Relaxed crystal structures

Cu2ZnGeO4 (P2/c), relaxed in r2SCAN:
{"group": "P2/c", "cell": {"a": 5.971, "b": 6.075, "c": 5.076, "beta": 106.52}, "sites": [["Cu", "2e", 0, 0.3947, 0.25], ["Cu", "2e", 0, 0.8422, 0.25], ["Zn", "2f", 0.5, 0.1173, 0.25], ["Ge", "2f", 0.5, 0.6259, 0.25], ["O", "4g", 0.3257, 0.395, 0.3702], ["O", "4g", 0.32, 0.849, 0.3397]]}

Cu2CdGeO4 (P2/c), relaxed in r2SCAN:
{"group": "P2/c", "cell": {"a": 6.023, "b": 6.568, "c": 5.223, "beta": 107.43}, "sites": [["Cu", "2e", 0, 0.4081, 0.25], ["Cu", "2e", 0, 0.8091, 0.25], ["Cd", "2f", 0.5, 0.1171, 0.25], ["Ge", "2f", 0.5, 0.6151, 0.25], ["O", "4g", 0.3252, 0.407, 0.3736], ["O", "4g", 0.3134, 0.8239, 0.3146]]}

Cu4CdZnGe2O8 (P2), relaxed in r2SCAN:
{"group": "P2", "cell": {"a": 6, "b": 6.344, "c": 5.146, "beta": 107.15}, "sites": [["Cu", "1a", 0, 0.395, 0], ["Cu", "1a", 0, 0.8216, 0], ["Cu", "1b", 0, 0.5882, 0.5], ["Cu", "1b", 0, 0.1707, 0.5], ["Zn", "1c", 0.5, 0.1118, 0], ["Cd", "1d", 0.5, 0.8777, 0.5], ["Ge", "1c", 0.5, 0.6128, 0], ["Ge", "1d", 0.5, 0.3717, 0.5], ["O", "2e", 0.3244, 0.3921, 0.1216], ["O", "2e", 0.3254, 0.5872, 0.6233], ["O", "2e", 0.3134, 0.8352, 0.0559], ["O", "2e", 0.3206, 0.1633, 0.5997]]}

Cu2CdGeO4 (C2/c), relaxed in r2SCAN:
{"group": "C2/c", "cell": {"a": 11.762, "b": 6.512, "c": 5.254, "beta": 104.09}, "sites": [["Cu", "8f", 0.7532, 0.3616, 0.2822], ["Cd", "4e", 0, 0.1167, 0.25], ["Ge", "4e", 0, 0.6158, 0.25], ["O", "8f", 0.9132, 0.4059, 0.3878], ["O", "8f", 0.9048, 0.8244, 0.3282]]}

Cu4CdZnGe2O8 (P2/c), relaxed in r2SCAN:
{"group": "P2/c", "cell": {"a": 5.998, "b": 12.652, "c": 5.146, "beta": 106.99}, "sites": [["Cu", "2e", 0, 0.1869, 0.25], ["Cu", "2e", 0, 0.3985, 0.25], ["Cu", "2e", 0, 0.7149, 0.25], ["Cu", "2e", 0, 0.9263, 0.25], ["Zn", "2f", 0.5, 0.0564, 0.25], ["Cd", "2f", 0.5, 0.5607, 0.25], ["Ge", "2f", 0.5, 0.2988, 0.25], ["Ge", "2f", 0.5, 0.8213, 0.25], ["O", "4g", 0.3256, 0.1885, 0.3705], ["O", "4g", 0.313, 0.4072, 0.315], ["O", "4g", 0.3255, 0.7126, 0.3724], ["O", "4g", 0.3202, 0.9286, 0.3378]]}

Cu4CdZnGe2O8 (P2/c), relaxed in HSEsol:
{"group": "P2/c", "cell": {"a": 5.941, "b": 12.551, "c": 5.119, "beta": 106.97}, "sites": [["Cu", "2e", 0, 0.1862, 0.25], ["Cu", "2e", 0, 0.4022, 0.25], ["Cu", "2e", 0, 0.7124, 0.25], ["Cu", "2e", 0, 0.9277, 0.25], ["Zn", "2f", 0.5, 0.0565, 0.25], ["Cd", "2f", 0.5, 0.5607, 0.25], ["Ge", "2f", 0.5, 0.2991, 0.25], ["Ge", "2f", 0.5, 0.8209, 0.25], ["O", "4g", 0.3258, 0.1892, 0.3713], ["O", "4g", 0.314, 0.4077, 0.3168], ["O", "4g", 0.3257, 0.7124, 0.3733], ["O", "4g", 0.3205, 0.9282, 0.338]]}

Cu4CdZnGe2O8 (P1), relaxed in r2SCAN:
{"group": "P1", "cell": {"a": 6.584, "b": 5.622, "c": 5.232, "alpha": 89.16, "beta": 93.68, "gamma": 90.47}, "sites": [["Cu", "1a", 0.25, 0.32, 0], ["Cu", "1a", 0.4541, 0.7128, 0.0373], ["Cu", "1a", 0.7649, 0.5599, 0.5356], ["Cu", "1a", 0.016, 0.1575, 0.6119], ["Zn", "1a", 0.6948, 0.2863, 0.0574], ["Cd", "1a", 0.2093, 0.5873, 0.5721], ["Ge", "1a", -0.0643, 0.8037, 0.0908], ["Ge", "1a", 0.4659, 0.0845, 0.5409], ["O", "1a", 0.9425, 0.8157, 0.4293], ["O", "1a", 0.2425, 0.2199, 0.3945], ["O", "1a", 0.6746, 0.2472, 0.4315], ["O", "1a", 0.4753, 0.787, 0.4514], ["O", "1a", 0.4616, 0.1113, 0.8803], ["O", "1a", 0.7299, 0.6256, 0.96], ["O", "1a", 0.1593, 0.6572, 1.0172], ["O", "1a", 0.9206, 0.0909, 0.9542]]}

Cu4CdZnGe2O8 (Pbcm), relaxed in r2SCAN:
{"group": "Pbcm", "cell": {"a": 12.638, "b": 5.152, "c": 11.497}, "sites": [["Cu", "4d", 0.1879, 0.4306, 0.25], ["Cu", "4d", 0.4005, 0.3833, 0.25], ["Cu", "4d", 0.7165, 0.4333, 0.25], ["Cu", "4d", 0.9275, 0.3966, 0.25], ["Zn", "4c", 0.0565, 0.25, 0], ["Cd", "4c", 0.5609, 0.25, 0], ["Ge", "4c", 0.2987, 0.25, 0], ["Ge", "4c", 0.8214, 0.25, 0], ["O", "8e", 0.1885, 0.4301, 0.0872], ["O", "8e", 0.4072, 0.3803, 0.0929], ["O", "8e", 0.7128, 0.4323, 0.0873], ["O", "8e", 0.9287, 0.3986, 0.0899]]}
